Relaxed structures from a DFT study of As on P's site at the Ga core of the Lomer edge dislocation in GaP (F-43m)

They can include metastable forms and reference structures, such as a clean host or a free molecule. Learned potentials proposed many of the starting structures, and made any amorphous part.

The defect in the dipole's cell (AsGa280P279, charge +1, net moment 1 μB), relaxed in r2SCAN:
560
Lattice="19.1433 -19.3605 -1.9294 19.1434 19.3605 1.9258 0 0 15.4207" pbc="T T T"
Ga 19.163 -17.302 -0.002
P 17.361 -15.869 -0.003
P 21.174 -15.919 -0.004
Ga 19.66 -11.772 -0.003
Ga 23.498 -11.801 -0.004
Ga 15.912 -11.675 -0.003
Ga 12.148 -11.512 -0.002
P 25.493 -10.45 -0.004
P 21.595 -10.387 -0.004
P 10.208 -10.26 -0.002
P 14.08 -10.266 -0.003
P 17.822 -10.338 -0.003
Ga 8.292 -6.431 -0.002
Ga 12.125 -6.432 -0.002
Ga 15.877 -6.315 -0.003
Ga 19.594 -6.223 -0.003
Ga 23.45 -6.206 -0.004
Ga 27.379 -6.122 -0.004
Ga 31.324 -6.122 -0.004
P 10.209 -5.179 -0.002
P 6.464 -5.028 -0.002
P 13.952 -5.027 -0.003
P 17.656 -4.839 -0.003
P 21.467 -4.826 -0.003
P 25.354 -4.768 -0.004
P 33.349 -4.769 -0.004
P 29.351 -4.654 -0.004
Ga 8.887 -1.308 -0.01
Ga 11.534 -1.298 -0.003
Ga 5.325 -0.797 0
Ga 15.092 -0.796 -0.003
Ga 1.468 -0.724 -0.007
Ga 18.941 -0.714 -0.003
Ga 22.827 -0.67 -0.003
Ga 35.873 -0.671 -0.005
Ga 26.78 -0.575 -0.004
Ga 31.921 -0.576 -0.004
P 18.787 -18.649 1.925
Ga 21.4 -14.552 1.926
Ga 17.586 -14.51 1.924
P 23.403 -13.188 1.932
P 19.545 -13.14 1.924
P 15.838 -12.998 1.925
Ga 10.208 -8.972 1.926
Ga 14.073 -8.976 1.925
Ga 17.826 -8.999 1.924
Ga 21.6 -8.997 1.924
Ga 25.486 -9.019 1.925
Ga 29.352 -9.025 1.924
P 8.272 -7.713 1.927
P 12.144 -7.714 1.927
P 15.947 -7.627 1.925
P 19.689 -7.59 1.924
P 23.53 -7.61 1.924
P 27.418 -7.558 1.924
Ga 10.209 -3.931 1.939
Ga 6.561 -3.724 1.924
Ga 13.857 -3.724 1.923
Ga 17.467 -3.486 1.926
Ga 21.284 -3.452 1.924
Ga 25.222 -3.371 1.924
Ga 33.48 -3.372 1.923
Ga 29.351 -3.222 1.924
P 4.922 -2.124 1.929
P 15.493 -2.122 1.928
P 19.28 -2.062 1.925
P 23.141 -2.031 1.924
P 35.56 -2.033 1.923
P 27.151 -1.927 1.924
P 31.551 -1.927 1.923
Ga 7.942 1.811 1.94
Ga 12.544 1.844 1.939
Ga 3.84 1.98 1.929
Ga 16.524 2.017 1.928
Ga 20.386 2.059 1.925
Ga 24.172 2.117 1.925
Ga 34.525 2.117 1.923
Ga 27.7 2.573 1.924
Ga 30.999 2.573 1.924
P 10.228 2.999 1.931
As 6.003 3.326 1.924
P 14.418 3.33 1.924
P 18.37 3.441 1.925
P 22.19 3.491 1.924
P 25.756 3.769 1.924
P 32.942 3.769 1.923
P 29.35 4.119 1.924
Ga 8.271 7.428 1.927
Ga 12.146 7.424 1.926
Ga 16.063 7.556 1.925
Ga 19.901 7.587 1.925
Ga 23.648 7.686 1.924
Ga 27.412 7.849 1.924
P 10.209 8.89 1.926
P 14.067 8.907 1.925
P 17.965 8.971 1.925
P 21.738 9.022 1.924
P 25.48 9.095 1.924
Ga 23.682 13.045 1.924
Ga 19.964 13.136 1.925
Ga 16.109 13.152 1.925
P 18.091 14.533 1.925
P 21.903 14.52 1.925
P 8.473 -2.453 1.967
P 11.945 -2.453 1.968
Ga 19.17 -17.302 3.852
P 17.367 -15.869 3.852
P 21.185 -15.918 3.853
Ga 19.658 -11.771 3.852
Ga 23.49 -11.793 3.857
Ga 15.911 -11.675 3.852
Ga 12.148 -11.511 3.853
P 21.59 -10.382 3.854
P 25.492 -10.449 3.853
P 10.208 -10.259 3.854
P 14.079 -10.266 3.853
P 17.82 -10.337 3.852
Ga 8.29 -6.43 3.858
Ga 12.127 -6.431 3.857
Ga 15.875 -6.312 3.851
Ga 19.594 -6.222 3.852
Ga 23.45 -6.206 3.852
Ga 27.379 -6.122 3.852
Ga 31.324 -6.122 3.851
P 10.209 -5.185 3.87
P 6.464 -5.026 3.855
P 13.952 -5.026 3.854
P 17.656 -4.84 3.853
P 21.467 -4.825 3.852
P 25.354 -4.768 3.851
P 33.349 -4.769 3.851
P 29.352 -4.653 3.851
Ga 9 -1.185 3.891
Ga 11.42 -1.177 3.884
Ga 5.324 -0.787 3.859
Ga 15.092 -0.786 3.859
Ga 1.462 -0.722 3.86
Ga 18.946 -0.713 3.854
Ga 22.83 -0.669 3.852
Ga 35.871 -0.67 3.851
Ga 26.781 -0.575 3.851
Ga 31.92 -0.576 3.851
P 7.435 0.512 3.861
P 12.989 0.519 3.858
P 3.509 0.654 3.865
P 16.894 0.67 3.853
P 20.768 0.714 3.852
P 24.655 0.785 3.852
P 34.046 0.784 3.851
P 28.23 1.294 3.851
P 30.471 1.293 3.851
Ga 10.211 4.468 3.865
Ga 14.26 4.717 3.854
Ga 6.162 4.756 3.902
Ga 18.16 4.808 3.853
Ga 21.973 4.85 3.852
Ga 25.658 5.09 3.851
Ga 33.044 5.09 3.851
Ga 29.351 5.365 3.851
P 8.258 5.991 3.863
P 12.169 5.978 3.855
P 16.15 6.158 3.852
P 20.014 6.22 3.852
P 23.721 6.363 3.852
P 27.418 6.569 3.852
P 31.285 6.569 3.851
Ga 14.074 10.339 3.853
Ga 17.959 10.361 3.853
Ga 21.733 10.361 3.852
Ga 25.487 10.385 3.852
P 16.029 11.748 3.853
P 23.612 11.733 3.852
P 12.143 11.802 3.853
P 19.869 11.769 3.852
Ga 18.273 15.906 3.853
Ga 22.09 15.873 3.853
P 20.276 17.294 3.852
P 18.789 -18.647 5.78
Ga 17.586 -14.51 5.779
Ga 21.399 -14.549 5.78
P 23.408 -13.197 5.78
P 19.544 -13.138 5.78
P 15.839 -12.998 5.78
Ga 10.208 -8.971 5.782
Ga 14.074 -8.976 5.781
Ga 17.825 -8.997 5.779
Ga 21.598 -8.994 5.781
Ga 25.485 -9.018 5.78
Ga 29.354 -9.023 5.781
P 8.271 -7.714 5.785
P 12.145 -7.715 5.784
P 15.946 -7.626 5.78
P 19.688 -7.588 5.781
P 23.53 -7.608 5.78
P 27.418 -7.557 5.78
Ga 10.212 -3.893 5.789
Ga 6.571 -3.719 5.785
Ga 13.845 -3.718 5.783
Ga 17.468 -3.482 5.781
Ga 21.286 -3.451 5.78
Ga 25.223 -3.37 5.779
Ga 33.48 -3.371 5.779
Ga 29.352 -3.221 5.779
P 8.455 -2.444 5.794
P 11.965 -2.438 5.79
P 4.919 -2.128 5.783
P 15.497 -2.127 5.782
P 19.284 -2.063 5.78
P 23.143 -2.031 5.779
P 35.558 -2.033 5.779
P 27.152 -1.926 5.779
P 31.551 -1.927 5.779
Ga 7.865 1.843 5.786
Ga 12.553 1.841 5.786
Ga 3.885 2.017 5.785
Ga 16.528 2.017 5.782
Ga 20.388 2.059 5.78
Ga 24.174 2.117 5.78
Ga 34.529 2.117 5.778
Ga 27.701 2.574 5.779
Ga 31.001 2.573 5.779
P 10.208 2.992 5.784
P 5.994 3.336 5.796
P 14.423 3.333 5.781
P 18.373 3.442 5.78
P 22.192 3.491 5.78
P 25.757 3.769 5.779
P 32.945 3.769 5.778
P 29.351 4.119 5.779
Ga 8.276 7.434 5.788
Ga 12.147 7.425 5.783
Ga 16.064 7.556 5.78
Ga 19.901 7.588 5.78
Ga 23.648 7.686 5.779
Ga 27.411 7.849 5.779
P 10.212 8.894 5.784
P 14.068 8.908 5.781
P 17.965 8.971 5.78
P 21.738 9.023 5.779
P 25.48 9.095 5.78
Ga 23.684 13.048 5.778
Ga 19.964 13.136 5.78
Ga 16.108 13.152 5.78
P 18.091 14.532 5.78
P 21.902 14.519 5.781
Ga 19.172 -17.301 7.707
P 17.368 -15.869 7.707
P 21.186 -15.918 7.707
Ga 19.659 -11.771 7.707
Ga 23.495 -11.801 7.707
Ga 15.913 -11.676 7.708
Ga 12.148 -11.512 7.708
P 25.492 -10.451 7.706
P 21.594 -10.386 7.707
P 10.208 -10.261 7.708
P 14.081 -10.268 7.708
P 17.821 -10.336 7.708
Ga 8.293 -6.422 7.709
Ga 12.125 -6.423 7.709
Ga 15.875 -6.312 7.708
Ga 19.593 -6.219 7.707
Ga 23.45 -6.205 7.707
Ga 27.38 -6.121 7.706
Ga 31.325 -6.121 7.706
P 10.21 -5.174 7.71
P 6.46 -5.029 7.71
P 13.956 -5.028 7.708
P 17.656 -4.839 7.707
P 21.468 -4.825 7.707
P 25.354 -4.767 7.707
P 33.349 -4.768 7.706
P 29.352 -4.653 7.706
Ga 8.998 -1.184 7.708
Ga 11.418 -1.185 7.708
Ga 5.324 -0.787 7.709
Ga 15.091 -0.787 7.708
Ga 1.468 -0.715 7.71
Ga 18.946 -0.713 7.707
Ga 22.83 -0.669 7.707
Ga 35.872 -0.67 7.706
Ga 26.782 -0.575 7.707
Ga 31.921 -0.575 7.706
P 7.427 0.517 7.708
P 12.988 0.517 7.708
P 3.52 0.667 7.709
P 16.894 0.669 7.708
P 20.769 0.714 7.707
P 24.656 0.785 7.707
P 34.047 0.785 7.706
P 28.231 1.294 7.706
P 30.471 1.293 7.706
Ga 10.207 4.465 7.709
Ga 6.154 4.722 7.716
Ga 14.262 4.72 7.708
Ga 18.161 4.809 7.708
Ga 21.974 4.851 7.707
Ga 25.658 5.09 7.707
Ga 33.044 5.09 7.706
Ga 29.352 5.364 7.706
P 8.249 5.979 7.71
P 12.167 5.976 7.708
P 16.151 6.16 7.708
P 20.015 6.221 7.708
P 23.721 6.363 7.707
P 27.418 6.569 7.707
P 31.285 6.569 7.706
Ga 14.075 10.34 7.708
Ga 17.959 10.361 7.708
Ga 21.733 10.362 7.707
Ga 25.486 10.385 7.708
P 16.029 11.749 7.708
P 23.612 11.734 7.707
P 12.144 11.803 7.709
P 19.868 11.768 7.708
Ga 18.27 15.905 7.71
Ga 22.091 15.876 7.709
P 20.27 17.291 7.711
P 18.79 -18.647 9.635
Ga 17.587 -14.51 9.635
Ga 21.401 -14.55 9.634
P 23.41 -13.199 9.634
P 19.545 -13.139 9.635
P 15.839 -12.998 9.636
Ga 10.208 -8.972 9.635
Ga 14.075 -8.977 9.634
Ga 17.826 -8.998 9.636
Ga 21.598 -8.993 9.632
Ga 25.486 -9.018 9.633
Ga 29.354 -9.023 9.632
P 8.271 -7.715 9.633
P 12.147 -7.717 9.632
P 15.947 -7.626 9.636
P 19.688 -7.588 9.634
P 23.53 -7.609 9.634
P 27.418 -7.558 9.633
Ga 10.209 -3.889 9.63
Ga 6.572 -3.716 9.634
Ga 13.844 -3.717 9.633
Ga 17.467 -3.482 9.634
Ga 21.286 -3.451 9.635
Ga 25.223 -3.37 9.634
Ga 33.48 -3.371 9.634
Ga 29.352 -3.221 9.634
P 8.453 -2.437 9.628
P 11.964 -2.437 9.628
P 4.918 -2.128 9.635
P 15.497 -2.127 9.634
P 19.284 -2.063 9.635
P 23.143 -2.031 9.635
P 35.559 -2.032 9.634
P 27.152 -1.926 9.634
P 31.551 -1.927 9.634
Ga 7.863 1.842 9.631
Ga 12.551 1.842 9.63
Ga 3.887 2.016 9.635
Ga 16.528 2.017 9.633
Ga 20.388 2.06 9.634
Ga 24.174 2.118 9.635
Ga 34.529 2.118 9.633
Ga 27.701 2.574 9.634
Ga 31.002 2.573 9.634
P 10.207 2.993 9.634
P 5.992 3.333 9.635
P 14.422 3.334 9.635
P 18.372 3.442 9.635
P 22.192 3.491 9.635
P 25.757 3.769 9.634
P 32.945 3.769 9.634
P 29.352 4.119 9.634
Ga 8.27 7.427 9.635
Ga 12.146 7.425 9.634
Ga 16.063 7.556 9.636
Ga 19.901 7.588 9.635
Ga 23.647 7.685 9.635
Ga 27.411 7.849 9.634
P 10.209 8.891 9.636
P 14.067 8.907 9.635
P 17.965 8.971 9.636
P 21.738 9.023 9.635
P 25.478 9.093 9.634
Ga 23.684 13.047 9.635
Ga 19.964 13.137 9.635
Ga 16.108 13.152 9.636
P 18.089 14.532 9.636
P 21.901 14.518 9.635
P 10.21 -5.188 11.545
Ga 8.998 -1.175 11.532
Ga 11.418 -1.175 11.533
Ga 19.173 -17.303 11.562
P 17.369 -15.87 11.563
P 21.189 -15.919 11.562
Ga 19.658 -11.771 11.562
Ga 23.49 -11.793 11.556
Ga 15.912 -11.675 11.563
Ga 12.148 -11.511 11.563
P 21.59 -10.381 11.559
P 25.493 -10.45 11.56
P 10.208 -10.26 11.563
P 14.08 -10.266 11.563
P 17.821 -10.337 11.563
Ga 8.29 -6.431 11.559
Ga 12.128 -6.432 11.558
Ga 15.875 -6.312 11.564
Ga 19.594 -6.222 11.562
Ga 23.45 -6.206 11.562
Ga 27.379 -6.122 11.561
Ga 31.324 -6.122 11.561
P 6.464 -5.027 11.561
P 13.952 -5.026 11.561
P 17.656 -4.84 11.562
P 21.467 -4.825 11.562
P 25.354 -4.768 11.562
P 33.349 -4.769 11.561
P 29.352 -4.653 11.562
Ga 5.323 -0.786 11.558
Ga 15.092 -0.785 11.556
Ga 1.469 -0.714 11.562
Ga 18.945 -0.713 11.561
Ga 22.83 -0.669 11.562
Ga 35.873 -0.67 11.561
Ga 26.781 -0.575 11.562
Ga 31.921 -0.575 11.561
P 7.427 0.52 11.56
P 12.989 0.521 11.559
P 3.521 0.669 11.563
P 16.893 0.67 11.562
P 20.768 0.714 11.562
P 24.655 0.785 11.563
P 34.048 0.785 11.561
P 28.231 1.294 11.562
P 30.471 1.293 11.562
Ga 10.207 4.47 11.554
Ga 6.157 4.719 11.555
Ga 14.259 4.718 11.563
Ga 18.16 4.809 11.563
Ga 21.973 4.85 11.563
Ga 25.658 5.09 11.562
Ga 33.045 5.09 11.562
Ga 29.352 5.365 11.562
P 8.249 5.98 11.561
P 12.167 5.978 11.562
P 16.149 6.158 11.564
P 20.014 6.22 11.563
P 23.72 6.363 11.563
P 27.418 6.569 11.562
P 31.285 6.569 11.562
Ga 14.074 10.339 11.563
Ga 17.959 10.361 11.563
Ga 21.733 10.362 11.563
Ga 25.486 10.384 11.561
P 16.029 11.748 11.563
P 23.612 11.733 11.563
P 12.143 11.803 11.562
P 19.869 11.769 11.563
Ga 18.272 15.907 11.563
Ga 22.091 15.876 11.562
P 20.274 17.295 11.562
P 8.474 -2.461 13.442
P 11.945 -2.454 13.447
P 18.793 -18.649 13.49
Ga 21.4 -14.552 13.488
Ga 17.586 -14.51 13.49
P 23.404 -13.188 13.48
P 19.546 -13.14 13.49
P 15.838 -12.998 13.49
Ga 10.208 -8.973 13.491
Ga 14.073 -8.976 13.491
Ga 17.826 -8.999 13.491
Ga 21.6 -8.997 13.49
Ga 25.486 -9.019 13.488
Ga 29.352 -9.025 13.489
P 8.272 -7.713 13.49
P 12.144 -7.713 13.489
P 15.947 -7.627 13.49
P 19.689 -7.59 13.49
P 23.53 -7.61 13.489
P 27.418 -7.559 13.489
Ga 10.212 -3.935 13.475
Ga 6.559 -3.726 13.492
Ga 13.857 -3.724 13.492
Ga 17.468 -3.486 13.489
Ga 21.284 -3.452 13.49
Ga 25.222 -3.371 13.489
Ga 33.48 -3.372 13.489
Ga 29.351 -3.222 13.489
P 4.923 -2.124 13.489
P 15.494 -2.123 13.487
P 19.28 -2.062 13.49
P 23.141 -2.031 13.49
P 35.56 -2.033 13.488
P 27.151 -1.927 13.489
P 31.551 -1.927 13.489
Ga 7.881 1.844 13.478
Ga 12.537 1.843 13.477
Ga 3.891 2.018 13.487
Ga 16.522 2.017 13.487
Ga 20.385 2.059 13.49
Ga 24.172 2.118 13.49
Ga 34.53 2.117 13.488
Ga 27.701 2.573 13.489
Ga 31.001 2.573 13.489
P 10.208 3.002 13.484
P 6.003 3.331 13.479
P 14.413 3.33 13.492
P 18.369 3.441 13.491
P 22.19 3.491 13.491
P 25.757 3.769 13.49
P 32.945 3.769 13.489
P 29.351 4.119 13.489
Ga 8.277 7.434 13.484
Ga 12.147 7.425 13.489
Ga 16.064 7.556 13.491
Ga 19.901 7.587 13.491
Ga 23.648 7.686 13.49
Ga 27.411 7.849 13.489
P 10.212 8.895 13.488
P 14.067 8.907 13.491
P 17.965 8.971 13.491
P 21.738 9.022 13.49
P 25.48 9.095 13.49
Ga 23.684 13.047 13.491
Ga 19.964 13.137 13.49
Ga 16.108 13.152 13.49
P 18.09 14.532 13.489
P 21.903 14.519 13.489
P 7.475 0.514 15.415
P 12.953 0.521 15.418
P 3.52 0.657 15.409
P 16.883 0.673 15.418
P 20.763 0.714 15.418
P 24.653 0.785 15.418
P 34.048 0.784 15.416
P 28.23 1.293 15.417
P 30.471 1.293 15.417
Ga 10.211 4.468 15.415
Ga 14.259 4.719 15.418
Ga 6.163 4.758 15.37
Ga 18.159 4.809 15.418
Ga 21.973 4.851 15.418
Ga 25.658 5.09 15.417
Ga 33.044 5.09 15.417
Ga 29.351 5.364 15.417
P 8.259 5.991 15.41
P 12.168 5.978 15.418
P 16.149 6.158 15.418
P 20.014 6.22 15.418
P 23.72 6.363 15.417
P 27.418 6.569 15.417
P 31.285 6.569 15.416
Ga 14.074 10.339 15.418
Ga 17.959 10.361 15.418
Ga 21.733 10.361 15.418
Ga 25.487 10.385 15.417
P 16.029 11.748 15.418
P 23.612 11.733 15.418
P 12.143 11.802 15.419
P 19.869 11.769 15.418
Ga 18.272 15.904 15.416
Ga 22.092 15.873 15.417
P 20.275 17.292 15.414
